Relaxed point defects in SbAs2Mg3Li3 (Imm2)

Each is one defect in a periodic cell, named by the atoms that it adds and removes. Nearby atoms may have rearranged, and its site needn't be the most stable one. Unless it was free, the lattice is the bulk crystal's, which may come from another functional.

One As vacancy (As11Li18Mg18Sb6, charge -1, atomic moments summing to 0.5 μB), relaxed in r2SCAN+rVV10:
53
Lattice="-6.6873 -6.6782 -3.1572 -8.9165 0 6.3145 -2.2291 6.6782 -9.4717" pbc="T T T"
As -6.648 2.229 -9.457
Mg -11.17 0.01 -8.041
Mg -6.657 0.006 -8.006
Li -8.919 2.275 -7.997
Li -8.897 -2.276 -7.888
Li -4.428 2.299 -7.902
Mg -6.676 4.364 -7.85
Sb -13.385 -0.016 -6.308
Sb -8.941 0.017 -6.343
As -8.908 4.444 -6.328
As -4.449 4.442 -6.321
Li -6.684 -4.429 -4.823
Li -6.686 0.175 -4.832
Li -11.125 4.429 -4.75
Li -6.677 4.366 -4.77
Mg -13.392 -2.357 -4.692
Li -15.613 0.039 -4.651
Li -11.143 -0.031 -4.681
Mg -13.326 2.294 -4.668
Mg -8.895 2.325 -4.692
Mg -4.43 2.332 -4.646
Mg -8.759 -2.2 -4.46
As -15.605 -2.248 -3.157
As -11.203 -2.244 -3.158
As -6.675 2.181 -3.166
As -11.113 2.266 -3.155
Sb -6.691 -6.593 -3.117
As -2.174 2.294 -3.108
Mg -6.715 -0.604 -2.055
Mg -11.13 0.009 -1.705
Mg -2.235 0.024 -1.683
Li -8.954 -6.658 -1.552
Mg -6.7 -4.054 -1.623
Li -13.386 -2.27 -1.564
Li -8.855 2.237 -1.618
Li -4.459 2.298 -1.603
Mg -11.224 -4.399 -1.533
Li -4.263 -2.353 -1.51
Li -9.143 -2.349 -1.507
Mg -11.129 4.392 -1.516
Sb -8.854 -0.034 -0.052
Sb -4.567 -0.033 -0.083
As -8.983 -4.454 -0.017
As -13.417 -4.393 0.044
Sb -13.33 0.014 0.02
Li -11.194 -4.347 1.561
Mg -8.908 -2.337 1.628
Li -11.094 -0.059 1.62
Li -6.701 -0.014 1.632
Mg -8.915 2.294 1.617
Mg -13.518 -2.217 1.853
As -11.091 -2.238 3.188
Mg -6.702 0.013 4.612

One As vacancy (As11Li18Mg18Sb6, charge -3, atomic moments summing to 0.5 μB), relaxed in r2SCAN+rVV10:
53
Lattice="-6.6873 -6.6782 -3.1572 -8.9165 0 6.3145 -2.2291 6.6782 -9.4717" pbc="T T T"
As -6.597 2.233 -9.45
Li -8.896 2.28 -8.13
Mg -6.656 0.016 -7.996
Mg -11.158 0.064 -8.04
Li -8.925 -2.288 -7.853
Li -4.428 2.254 -7.875
Mg -6.636 4.368 -7.858
Sb -13.383 0.012 -6.311
Sb -8.93 0.017 -6.338
As -8.868 4.438 -6.344
As -4.436 4.45 -6.306
Sb -4.462 -0.047 -6.249
Li -6.701 -4.499 -4.905
Li -11.103 4.419 -4.76
Li -6.659 4.395 -4.757
Mg -13.42 -2.323 -4.669
Li -11.108 -0.082 -4.665
Li -15.637 0.092 -4.652
Li -6.715 0.164 -4.74
Mg -13.309 2.31 -4.661
Mg -8.874 2.325 -4.706
Mg -4.448 2.298 -4.651
Mg -8.55 -2.272 -4.283
Mg -4.84 -2.336 -4.26
As -15.645 -2.249 -3.151
As -6.682 2.264 -3.158
Sb -6.675 -6.639 -3.14
As -11.26 -2.234 -3.138
As -11.094 2.233 -3.145
As -2.235 2.254 -3.143
Mg -6.668 -3.779 -2.051
Mg -6.72 -0.681 -2.036
Mg -11.17 -0.023 -1.673
Mg -2.223 0.005 -1.698
Li -8.845 2.207 -1.617
Li -4.441 2.34 -1.6
Li -8.91 -6.592 -1.549
Mg -11.207 -4.395 -1.538
Li -13.414 -2.31 -1.549
Li -9.153 -2.308 -1.511
Li -4.232 -2.335 -1.491
Mg -11.136 4.381 -1.531
Sb -4.506 -0.008 -0.057
As -13.406 -4.441 -0.017
As -8.974 -4.422 -0.026
Sb -8.904 -0.023 -0.004
Li -11.231 -4.288 1.543
Mg -8.894 -2.341 1.643
Li -6.689 0.002 1.597
Mg -8.956 2.272 1.62
Li -11.145 -0.083 1.656
As -11.052 -2.252 3.195
Mg -6.695 0.017 4.584

One As vacancy (As11Li18Mg18Sb6, charge -2, atomic moments summing to 0.8 μB), relaxed in r2SCAN+rVV10:
53
Lattice="-6.6873 -6.6782 -3.1572 -8.9165 0 6.3145 -2.2291 6.6782 -9.4717" pbc="T T T"
As -6.654 2.244 -9.478
Li -8.911 2.281 -8.054
Mg -11.151 0.04 -8.028
Mg -6.666 0.017 -8.012
Li -8.914 -2.291 -7.869
Li -4.44 2.273 -7.9
Mg -6.661 4.367 -7.85
Sb -13.376 0.01 -6.308
Sb -8.918 -0.004 -6.321
As -8.901 4.434 -6.334
As -4.442 4.446 -6.313
Li -6.704 -4.53 -4.888
Li -6.688 0.171 -4.754
Li -11.136 4.409 -4.755
Li -6.672 4.391 -4.751
Mg -13.375 -2.325 -4.675
Li -11.107 -0.061 -4.67
Li -15.63 0.06 -4.662
Mg -13.341 2.313 -4.67
Mg -8.887 2.32 -4.695
Mg -4.447 2.309 -4.664
Mg -8.536 -2.308 -4.408
Mg -4.867 -2.308 -4.387
As -15.612 -2.244 -3.16
As -11.164 -2.243 -3.154
As -11.115 2.236 -3.155
As -2.229 2.247 -3.156
As -6.674 2.252 -3.154
Sb -6.684 -6.655 -3.135
Mg -6.685 -0.518 -1.972
Mg -6.696 -3.925 -1.872
Mg -11.147 -0.013 -1.688
Mg -2.233 0.003 -1.7
Li -13.38 -2.3 -1.56
Li -8.844 2.233 -1.614
Li -4.438 2.318 -1.608
Li -8.91 -6.624 -1.532
Mg -11.186 -4.387 -1.523
Li -9.106 -2.306 -1.499
Li -4.28 -2.3 -1.49
Mg -11.129 4.369 -1.528
As -13.404 -4.431 -0.003
As -8.953 -4.425 -0.014
Sb -13.368 -0.028 0.027
Sb -8.891 -0.019 -0.013
Sb -4.495 0.002 -0.024
Li -11.234 -4.309 1.55
Mg -8.926 -2.33 1.644
Li -11.155 -0.053 1.644
Li -6.693 0 1.616
Mg -8.934 2.291 1.621
As -11.135 -2.246 3.176
Mg -6.696 0.006 4.595

One As vacancy (As23Li36Mg36Sb12, charge +3), relaxed in r2SCAN+rVV10:
107
Lattice="0 0 12.6289 0 -13.3564 0 13.3747 0 0" pbc="T T T"
As 4.493 -8.958 0.024
As 8.881 -8.956 0.028
Sb 4.484 -0.06 0.002
Sb 8.89 -0.059 -0.001
Mg 4.498 -6.653 1.434
Mg 8.868 -6.649 1.43
Li 2.313 -4.347 1.534
Li 11.042 -4.338 1.54
Mg 4.517 -11.137 1.629
Mg 8.857 -11.136 1.628
Li 6.685 -8.996 1.599
Li 6.682 -4.39 1.567
Li 2.291 -0.08 1.614
Li 11.079 -0.081 1.616
Li 2.515 -9.022 1.703
Li 10.852 -9.015 1.71
Mg 13.367 -6.214 1.711
Mg 4.488 -2.34 1.664
Mg 8.878 -2.335 1.663
Mg 13.371 -2.299 1.671
Li 6.686 -0.059 1.663
Mg 0 -11.445 1.964
Sb 2.242 -6.722 3.125
Sb 11.112 -6.715 3.133
As 2.259 -11.128 3.161
As 6.687 -11.141 3.172
As 11.114 -11.126 3.161
Sb 6.686 -6.695 3.161
As 2.23 -2.267 3.152
As 6.683 -2.27 3.183
As 11.137 -2.263 3.153
Mg 2.239 -0.041 4.623
Mg 6.687 -0.028 4.624
Mg 11.134 -0.04 4.623
Li 4.485 -11.092 4.73
Li 8.888 -11.09 4.73
Li 4.462 -2.311 4.719
Li 8.904 -2.307 4.722
Li 13.373 -2.312 4.71
Li 13.373 -11.063 4.822
Mg 2.23 -9.015 4.815
Mg 6.686 -9.008 4.8
Mg 11.141 -9.014 4.821
Li 4.472 -6.693 4.806
Li 8.887 -6.69 4.812
Li 13.368 -6.713 4.816
Mg 2.228 -4.375 4.795
Mg 6.684 -4.381 4.806
Mg 11.139 -4.367 4.8
As 0 -8.921 6.307
As 4.45 -8.934 6.314
As 8.92 -8.931 6.314
As 4.442 -4.462 6.306
As 8.925 -4.461 6.307
As 13.372 -4.465 6.301
Sb 0.001 -0.02 6.313
Sb 4.451 -0.018 6.319
Sb 8.919 -0.011 6.32
Li 2.214 -8.97 7.804
Li 11.16 -8.966 7.806
Mg 0.002 -6.693 7.756
Mg 4.467 -6.689 7.762
Mg 8.908 -6.688 7.764
Li 2.232 -4.391 7.846
Li 11.138 -4.385 7.848
Mg 4.473 -11.062 7.931
Mg 8.903 -11.055 7.933
Mg 0 -11.045 7.899
Li 6.685 -8.979 7.867
Li 6.687 -4.412 7.857
Mg 0 -2.343 7.942
Mg 4.461 -2.342 7.939
Mg 8.912 -2.337 7.939
Li 2.233 -0.052 7.933
Li 6.685 -0.031 7.937
Li 11.142 -0.048 7.934
As 6.687 -2.276 9.436
As 2.22 -11.153 9.453
As 6.689 -11.139 9.461
As 11.156 -11.146 9.457
Sb 2.218 -6.68 9.507
Sb 6.688 -6.697 9.477
Sb 11.159 -6.672 9.506
As 2.23 -2.26 9.455
As 11.143 -2.257 9.456
Li 0.003 -11.281 10.814
Mg 2.698 -9.029 10.812
Mg 10.681 -9.021 10.818
Mg 6.689 -0.063 10.891
Mg 2.283 -0.048 10.929
Mg 11.096 -0.044 10.931
Li 4.564 -11.199 11.046
Li 8.826 -11.198 11.043
Li 0 -6.332 10.972
Li 4.49 -2.306 10.996
Li 8.882 -2.304 10.997
Li 13.373 -2.271 10.962
Mg 6.691 -9.015 11.085
Li 4.505 -6.602 11.126
Li 8.872 -6.593 11.122
Mg 6.685 -4.354 11.096
Mg 2.289 -4.316 11.12
Mg 11.087 -4.311 11.126
Sb -0.001 -13.329 12.606
As 0.002 -4.356 12.593
As 4.48 -4.427 12.627
As 8.887 -4.421 12.627

One As vacancy (As23Li36Mg36Sb12, charge +1), relaxed in r2SCAN+rVV10:
107
Lattice="0 0 12.6289 0 -13.3564 0 13.3747 0 0" pbc="T T T"
Sb 0.001 -13.338 0.004
As 4.455 -8.926 0.008
As 8.92 -8.925 0.001
Sb 4.465 -0.01 0.002
Sb 8.909 -0.01 0.002
Mg 4.47 -6.658 1.449
Mg 8.903 -6.658 1.447
Mg 13.372 -6.697 1.423
Li 2.23 -4.39 1.545
Li 11.142 -4.389 1.545
Mg 4.478 -11.064 1.635
Mg 8.896 -11.063 1.633
Mg 0 -11.033 1.642
Li 2.371 -8.972 1.629
Li 6.689 -8.966 1.568
Li 10.999 -8.97 1.63
Li 6.687 -4.383 1.553
Mg 4.463 -2.321 1.643
Mg 8.912 -2.321 1.642
Li 2.235 -0.007 1.635
Li 6.687 -0.016 1.643
Li 11.138 -0.008 1.635
Mg -0.001 -2.321 1.65
As 2.22 -11.098 3.132
As 11.155 -11.101 3.131
Sb 2.224 -6.694 3.137
Sb 11.149 -6.69 3.139
As 2.225 -2.249 3.147
As 11.148 -2.249 3.148
As 6.687 -11.114 3.156
Sb 6.687 -6.676 3.162
As 6.688 -2.247 3.162
Mg 2.223 -0.005 4.605
Mg 6.688 -0.002 4.616
Mg 11.15 -0.006 4.607
Li -0.001 -11.069 4.707
Li 4.46 -11.064 4.707
Li 8.914 -11.065 4.706
Li -0.001 -2.288 4.71
Li 4.455 -2.289 4.709
Li 8.918 -2.289 4.711
Mg 2.226 -8.998 4.804
Mg 6.687 -8.997 4.798
Mg 11.148 -8.998 4.802
Li 4.458 -6.685 4.792
Li 8.914 -6.684 4.793
Li 13.373 -6.68 4.788
Mg 2.221 -4.359 4.788
Mg 6.687 -4.36 4.799
Mg 11.151 -4.359 4.791
Sb 0 -13.353 6.316
Sb 4.449 -13.349 6.313
Sb 8.925 -13.349 6.318
As 0 -8.919 6.306
As 4.452 -8.922 6.311
As 8.922 -8.923 6.309
As -0.001 -4.44 6.306
As 4.446 -4.443 6.306
As 8.927 -4.443 6.311
Mg 0 -6.681 7.757
Mg 4.462 -6.682 7.765
Mg 8.912 -6.683 7.765
Mg 0 -11.028 7.935
Li 2.227 -8.964 7.863
Li 6.688 -8.965 7.863
Li 11.146 -8.963 7.863
Li 2.226 -4.383 7.86
Li 6.687 -4.391 7.861
Li 11.151 -4.384 7.862
Mg 0 -2.318 7.948
Mg 4.457 -2.318 7.945
Mg 8.918 -2.318 7.947
Li 6.687 0 7.946
Mg 4.461 -11.032 7.953
Mg 8.913 -11.031 7.953
Li 2.224 -0.002 7.951
Li 11.151 -0.002 7.954
As 2.213 -11.101 9.486
As 6.687 -11.111 9.465
As 11.161 -11.096 9.487
Sb 2.223 -6.679 9.49
Sb 6.687 -6.677 9.475
Sb 11.151 -6.682 9.49
As 2.229 -2.244 9.464
As 6.687 -2.246 9.454
As 11.146 -2.244 9.466
Li 0.002 -11.159 10.946
Mg 2.241 -0.01 10.928
Mg 6.687 -0.006 10.916
Mg 11.134 -0.008 10.928
Li 4.468 -11.083 11.027
Li 8.906 -11.08 11.025
Li 0 -6.527 11.021
Li 0 -2.286 11.005
Li 4.468 -2.286 11.016
Li 8.906 -2.286 11.016
Mg 2.284 -8.996 11.1
Mg 6.686 -8.999 11.095
Mg 11.096 -8.994 11.104
Li 4.47 -6.666 11.115
Li 8.904 -6.667 11.113
Mg 2.249 -4.341 11.114
Mg 6.687 -4.35 11.105
Mg 11.126 -4.343 11.113
As -0.001 -4.444 12.614
As 4.464 -4.426 12.623
As 8.91 -4.426 12.622

One As vacancy (As23Li36Mg36Sb12, atomic moments summing to 0.2 μB), relaxed in r2SCAN+rVV10:
107
Lattice="0 0 12.6289 0 -13.3564 0 13.3747 0 0" pbc="T T T"
Sb 0.003 -13.33 0.009
As 4.506 -8.922 0.02
As 8.88 -8.916 0.013
Sb 4.46 -0.005 0.002
Sb 8.916 0.001 0.003
Mg 13.269 -6.868 1.305
Mg 0.094 -10.871 1.485
Mg 4.461 -6.668 1.459
Mg 8.897 -6.661 1.459
Li 2.203 -4.409 1.541
Li 2.223 -13.343 1.641
Li 11.165 -13.328 1.628
Mg 4.49 -11.059 1.64
Mg 8.908 -11.047 1.636
Li 2.428 -9.004 1.616
Li 6.69 -8.962 1.57
Li 10.963 -8.928 1.612
Li 6.684 -4.385 1.555
Li 11.156 -4.403 1.55
Mg 4.454 -2.324 1.639
Mg 8.92 -2.316 1.64
Mg 13.369 -2.319 1.632
Li 6.69 -0.012 1.644
As 2.241 -11.106 3.147
As 11.195 -11.076 3.093
Sb 2.157 -6.713 3.093
As 2.22 -2.254 3.144
As 11.151 -2.239 3.149
As 6.699 -11.116 3.167
Sb 6.677 -6.672 3.18
Sb 11.143 -6.669 3.165
As 6.686 -2.246 3.161
Mg 2.23 -13.355 4.607
Mg 11.159 -13.332 4.585
Mg 6.693 0 4.623
Li 0.009 -11.066 4.656
Li 4.46 -11.064 4.712
Li 8.932 -11.054 4.695
Li 4.444 -2.295 4.71
Li 8.922 -2.281 4.711
Li 13.372 -2.286 4.709
Mg 2.226 -8.999 4.799
Mg 6.686 -8.996 4.807
Mg 11.149 -8.997 4.795
Li 4.422 -6.694 4.779
Li 8.915 -6.68 4.796
Li 13.36 -6.685 4.792
Mg 2.207 -4.381 4.771
Mg 6.678 -4.358 4.807
Mg 11.144 -4.357 4.795
Sb 0 -13.345 6.311
Sb 8.939 -13.334 6.317
As -0.001 -8.924 6.306
As 4.451 -8.923 6.317
As 8.92 -8.925 6.313
As 4.428 -4.454 6.309
As -0.001 -4.442 6.311
As 8.913 -4.426 6.312
Sb 4.456 -0.003 6.314
Mg 4.434 -6.692 7.784
Mg 8.904 -6.675 7.756
Mg 13.373 -6.69 7.772
Li 6.691 -13.347 7.945
Mg 0.002 -11.024 7.946
Li 2.224 -8.98 7.889
Li 6.685 -8.966 7.868
Li 11.147 -8.956 7.884
Li 2.215 -4.412 7.881
Li 6.679 -4.392 7.863
Li 11.144 -4.383 7.861
Mg -0.001 -2.315 7.944
Mg 4.446 -2.324 7.945
Mg 8.919 -2.31 7.946
Li 11.159 -13.331 7.966
Mg 4.455 -11.038 7.956
Mg 8.932 -11.02 7.972
Li 2.225 0.001 7.951
As 2.23 -11.113 9.47
As 6.693 -11.105 9.465
As 11.176 -11.048 9.528
Sb 2.207 -6.743 9.539
Sb 6.677 -6.678 9.473
Sb 11.121 -6.675 9.47
As 2.225 -2.254 9.466
As 6.684 -2.241 9.455
As 11.144 -2.23 9.465
Mg 6.69 -13.35 10.918
Mg 11.146 -13.34 10.93
Mg 2.236 -0.002 10.924
Li 0.035 -11.155 10.951
Li 4.461 -11.059 11.027
Li 8.933 -11.037 11.037
Li 13.325 -6.497 11.003
Li 4.46 -2.287 11.019
Li 8.908 -2.279 11.018
Li 13.372 -2.284 11.011
Mg 6.688 -8.995 11.118
Li 4.46 -6.7 11.126
Li 8.898 -6.678 11.116
Mg 2.234 -4.366 11.112
Mg 6.683 -4.353 11.106
Mg 11.126 -4.344 11.108
Mg 2.19 -9.083 11.276
Mg 11.19 -8.899 11.262
As 13.365 -4.451 12.618
As 4.458 -4.432 12.623
As 8.907 -4.426 12.623

One As vacancy (As23Li36Mg36Sb12, charge +2, atomic moments summing to 0.2 μB), loosely relaxed in r2SCAN+rVV10:
107
Lattice="0 0 12.6289 0 -13.3564 0 13.3747 0 0" pbc="T T T"
As 4.482 -8.935 0.011
As 8.893 -8.934 0.009
Sb 4.471 -0.024 0.001
Sb 8.905 -0.023 0
Mg 4.484 -6.653 1.44
Mg 8.889 -6.652 1.439
Li 2.274 -4.358 1.542
Li 11.098 -4.357 1.543
Mg 4.493 -11.089 1.632
Mg 8.882 -11.088 1.632
Li 2.403 -8.99 1.638
Li 6.687 -8.977 1.583
Li 10.968 -8.988 1.64
Mg 0 -6.452 1.575
Li 6.687 -4.384 1.558
Li 2.264 -0.041 1.628
Li 6.688 -0.03 1.649
Li 11.11 -0.041 1.629
Mg 0 -2.306 1.667
Mg 4.478 -2.325 1.651
Mg 8.897 -2.323 1.651
Mg 0 -11.235 1.795
As 2.24 -11.115 3.149
Sb 2.228 -6.69 3.134
Sb 11.141 -6.688 3.139
As 6.687 -11.122 3.162
As 11.133 -11.115 3.15
Sb 6.687 -6.684 3.162
As 2.232 -2.252 3.151
As 6.687 -2.254 3.17
As 11.142 -2.252 3.152
Mg 2.231 -0.021 4.615
Mg 6.688 -0.011 4.617
Mg 11.145 -0.021 4.615
Li 4.475 -11.074 4.719
Li 8.899 -11.074 4.719
Li 0 -2.295 4.712
Li 4.463 -2.295 4.713
Li 8.91 -2.295 4.714
Li -0.001 -11.068 4.76
Mg 2.229 -9.002 4.805
Mg 6.687 -8.998 4.795
Mg 11.146 -9.002 4.807
Li -0.001 -6.685 4.806
Li 4.466 -6.683 4.798
Li 8.903 -6.682 4.801
Mg 2.228 -4.358 4.795
Mg 6.687 -4.367 4.8
Mg 11.147 -4.356 4.798
As 0 -8.919 6.306
As 4.455 -8.924 6.309
As 8.92 -8.924 6.309
As 0 -4.445 6.305
As 4.449 -4.447 6.305
As 8.925 -4.447 6.308
Sb 0 -0.004 6.317
Sb 4.454 0 6.316
Sb 8.922 0 6.317
Li 2.227 -8.966 7.829
Li 11.148 -8.965 7.832
Mg 0.001 -6.682 7.757
Mg 4.466 -6.682 7.76
Mg 8.911 -6.682 7.762
Mg 0.001 -11.035 7.923
Mg 4.473 -11.041 7.939
Mg 8.905 -11.041 7.94
Li 6.688 -8.968 7.862
Li 2.231 -4.383 7.852
Li 6.688 -4.396 7.859
Li 11.145 -4.382 7.854
Mg 0.001 -2.328 7.946
Mg 4.461 -2.328 7.942
Mg 8.916 -2.327 7.944
Li 2.231 -0.027 7.941
Li 6.687 -0.015 7.942
Li 11.145 -0.026 7.942
As 6.688 -2.255 9.447
As 2.225 -11.125 9.464
As 6.688 -11.124 9.462
As 11.152 -11.122 9.466
Sb 2.229 -6.68 9.492
Sb 6.687 -6.682 9.472
Sb 11.148 -6.68 9.493
As 2.23 -2.249 9.458
As 11.146 -2.248 9.459
Li 0.002 -11.182 10.908
Mg 2.492 -9.003 10.95
Mg 2.258 -0.025 10.928
Mg 6.689 -0.031 10.906
Mg 11.119 -0.023 10.928
Li 4.516 -11.138 11.03
Li 8.862 -11.135 11.029
Mg 10.893 -9.001 10.957
Li 0 -6.47 11.023
Li -0.001 -2.278 10.981
Li 4.477 -2.292 11.007
Li 8.898 -2.291 11.008
Mg 6.687 -9.003 11.08
Li 4.491 -6.631 11.117
Li 8.885 -6.632 11.116
Mg 2.267 -4.329 11.114
Mg 6.688 -4.348 11.098
Mg 11.109 -4.328 11.114
Sb 0.001 -13.345 12.627
As 0 -4.394 12.608
As 4.473 -4.423 12.623
As 8.902 -4.422 12.623

One As vacancy (As11Li18Mg18Sb6, charge +3), relaxed in HSE06:
53
Lattice="-6.6873 -6.6782 -3.1572 -8.9165 0 6.3145 -2.2291 6.6782 -9.4717" pbc="T T T"
As -6.665 2.239 -9.45
Li -8.868 -2.256 -8.006
Mg -11.126 -0.04 -8.008
Mg -6.673 -0.031 -8.048
Li -4.439 2.326 -7.915
Li -8.913 2.328 -7.779
Mg -6.71 4.334 -7.775
Li -4.512 6.615 -7.841
Sb -13.338 -0.033 -6.308
Sb -8.882 0.022 -6.288
Sb -4.467 0.017 -6.3
As -8.929 4.442 -6.281
As -4.451 4.446 -6.327
Li -6.666 -4.602 -5.002
Mg -9.366 -2.305 -4.991
Li -6.67 0.353 -4.836
Li -6.673 4.409 -4.769
Mg -13.37 -2.318 -4.693
Li -15.542 -0.048 -4.717
Li -11.161 0.087 -4.667
Mg -13.341 2.252 -4.689
Mg -4.405 2.366 -4.696
Li -11.147 4.407 -4.736
Mg -8.963 2.359 -4.642
Sb -6.697 -6.606 -3.176
As -15.602 -2.23 -3.208
As -11.167 2.274 -3.154
As -6.67 2.275 -3.19
As -2.188 2.25 -3.188
As -11.159 -2.268 -3.14
Li -13.408 -2.273 -1.674
Mg -11.173 0.042 -1.733
Mg -2.245 0.019 -1.707
Li -4.451 2.216 -1.603
Li -9.014 2.344 -1.622
Mg -11.185 -4.441 -1.541
Mg -11.164 4.397 -1.541
Li -9.216 -2.328 -1.418
Li -4.189 -2.344 -1.434
Mg -6.725 0.439 -1.436
Mg -6.689 -4.786 -1.159
As -13.389 -4.469 -0.033
As -8.946 -4.446 0.019
Sb -4.485 -0.066 -0.019
Sb -8.953 -0.038 -0.009
Mg -12.888 -2.338 1.301
Mg -8.899 2.348 1.542
Li -11.064 -4.507 1.595
Mg -8.896 -2.332 1.686
Li -6.715 -0.068 1.681
Li -11.129 0.056 1.659
As -11.137 -2.249 3.183
Mg -6.64 -0.021 4.643

One As vacancy (As11Li18Mg18Sb6, charge +2, atomic moments summing to 0.2 μB), relaxed in HSE06:
53
Lattice="-6.6873 -6.6782 -3.1572 -8.9165 0 6.3145 -2.2291 6.6782 -9.4717" pbc="T T T"
As -6.683 2.247 -9.47
Li -8.884 -2.271 -7.962
Mg -11.133 -0.032 -8.015
Mg -6.683 -0.016 -8.039
Li -4.445 2.322 -7.92
Li -8.916 2.305 -7.85
Mg -6.705 4.346 -7.802
Li -4.483 6.635 -7.837
Sb -13.353 -0.024 -6.316
Sb -8.899 0.006 -6.294
Sb -4.465 0.016 -6.301
As -8.93 4.436 -6.299
As -4.455 4.439 -6.326
Li -6.675 -4.514 -4.896
Mg -9.145 -2.316 -4.833
Li -6.677 0.23 -4.789
Li -6.681 4.394 -4.771
Mg -13.37 -2.323 -4.693
Li -15.571 -0.024 -4.697
Li -11.157 0.039 -4.671
Mg -13.353 2.273 -4.685
Mg -8.949 2.339 -4.661
Mg -4.422 2.351 -4.682
Li -11.148 4.401 -4.745
Sb -6.694 -6.631 -3.162
As -11.147 -2.257 -3.15
As -15.595 -2.233 -3.188
As -6.677 2.243 -3.179
As -2.183 2.247 -3.174
As -11.16 2.266 -3.152
Mg -11.156 0.026 -1.719
Mg -2.239 0.017 -1.7
Li -13.39 -2.273 -1.633
Mg -6.706 0.182 -1.6
Li -4.472 2.25 -1.598
Li -8.953 2.316 -1.613
Mg -11.174 -4.398 -1.525
Li -9.103 -2.31 -1.493
Li -4.283 -2.315 -1.493
Mg -11.149 4.382 -1.527
Mg -6.691 -4.565 -1.342
As -13.393 -4.447 -0.005
As -8.931 -4.44 0.001
Sb -8.919 -0.02 -0.016
Sb -4.488 -0.034 -0.007
Mg -13.122 -2.32 1.471
Li -11.107 -4.449 1.575
Li -11.127 0.01 1.639
Mg -8.898 2.337 1.578
Mg -8.905 -2.325 1.657
Li -6.706 -0.038 1.66
As -11.148 -2.244 3.177
Mg -6.665 -0.018 4.628

One As vacancy (As11Li18Mg18Sb6, charge +1), relaxed in HSE06:
53
Lattice="-6.6873 -6.6782 -3.1572 -8.9165 0 6.3145 -2.2291 6.6782 -9.4717" pbc="T T T"
Li -11.157 -0.019 -11
As -6.698 2.253 -9.491
Mg -11.139 -0.018 -8.025
Mg -6.685 0 -8.032
Li -8.892 -2.279 -7.923
Li -8.919 2.288 -7.914
Li -4.451 2.315 -7.92
Mg -6.699 4.357 -7.823
Sb -13.362 -0.018 -6.323
Sb -8.905 -0.008 -6.294
Sb -4.461 0.004 -6.295
As -8.931 4.431 -6.312
As -4.456 4.436 -6.322
Li -6.681 -4.487 -4.853
Li -6.68 0.172 -4.78
Li -6.684 4.377 -4.768
Mg -13.366 -2.332 -4.692
Mg -8.932 -2.312 -4.681
Li -15.593 -0.001 -4.685
Li -11.147 0.003 -4.675
Mg -13.359 2.285 -4.683
Mg -8.933 2.325 -4.673
Mg -4.429 2.337 -4.67
Li -11.151 4.405 -4.747
As -11.133 -2.25 -3.161
As -15.589 -2.234 -3.175
As -6.677 2.209 -3.166
As -2.176 2.252 -3.155
Sb -6.694 -6.634 -3.147
As -11.152 2.26 -3.148
Mg -6.693 -0.068 -1.753
Mg -11.146 0.012 -1.705
Mg -2.236 0.015 -1.692
Li -13.379 -2.274 -1.599
Li -8.908 2.289 -1.607
Li -4.466 2.273 -1.599
Mg -11.175 -4.377 -1.516
Mg -6.692 -4.344 -1.522
Li -9.072 -2.3 -1.515
Li -4.306 -2.3 -1.508
Mg -11.139 4.376 -1.517
As -13.4 -4.426 0.019
As -8.918 -4.43 -0.021
Sb -8.892 -0.016 -0.024
Sb -4.507 -0.014 -0.014
Li -11.146 -4.396 1.559
Mg -13.354 -2.306 1.641
Mg -8.915 -2.323 1.642
Li -11.13 -0.027 1.626
Li -6.702 -0.013 1.646
Mg -8.899 2.325 1.601
As -11.16 -2.241 3.172
Mg -6.682 -0.014 4.617

One As vacancy (As11Li18Mg18Sb6, atomic moments summing to 0.2 μB), relaxed in HSE06:
53
Lattice="-6.6873 -6.6782 -3.1572 -8.9165 0 6.3145 -2.2291 6.6782 -9.4717" pbc="T T T"
As -6.666 2.241 -9.481
Mg -11.14 0.018 -8.06
Mg -6.68 -0.002 -8.01
Li -8.902 2.277 -7.986
Li -8.906 -2.277 -7.891
Li -4.452 2.291 -7.892
Mg -6.679 4.36 -7.84
Sb -13.362 -0.016 -6.336
Sb -8.938 0.006 -6.319
As -8.9 4.429 -6.323
As -4.456 4.436 -6.317
Sb -4.479 -0.041 -6.232
Li -6.667 -4.476 -4.849
Li -6.73 0.2 -4.806
Li -11.125 4.418 -4.754
Li -6.673 4.368 -4.772
Mg -13.405 -2.337 -4.687
Li -15.602 0.024 -4.672
Li -11.155 -0.02 -4.666
Mg -13.328 2.282 -4.68
Mg -8.93 2.321 -4.683
Mg -4.424 2.319 -4.65
Mg -8.874 -2.24 -4.516
As -15.616 -2.237 -3.162
As -11.223 -2.24 -3.155
As -6.689 2.188 -3.16
Sb -6.684 -6.619 -3.142
As -11.14 2.256 -3.13
As -2.174 2.287 -3.111
Mg -6.764 -0.244 -1.872
Mg -6.604 -4.16 -1.686
Mg -11.178 -0.001 -1.678
Mg -2.222 0.02 -1.694
Li -8.929 -6.668 -1.565
Li -13.4 -2.288 -1.567
Li -8.903 2.263 -1.599
Li -4.472 2.293 -1.599
Mg -11.191 -4.384 -1.546
Li -9.137 -2.274 -1.547
Li -4.216 -2.332 -1.513
Mg -11.146 4.386 -1.511
As -8.889 -4.411 -0.088
Sb -4.547 -0.032 -0.072
As -13.387 -4.424 0.016
Sb -8.902 -0.013 -0.012
Li -11.137 -4.361 1.533
Mg -8.881 -2.332 1.628
Li -11.124 -0.069 1.643
Li -6.7 -0.008 1.635
Mg -8.915 2.313 1.619
Mg -13.424 -2.378 1.847
As -11.067 -2.249 3.181
Mg -6.684 -0.002 4.603
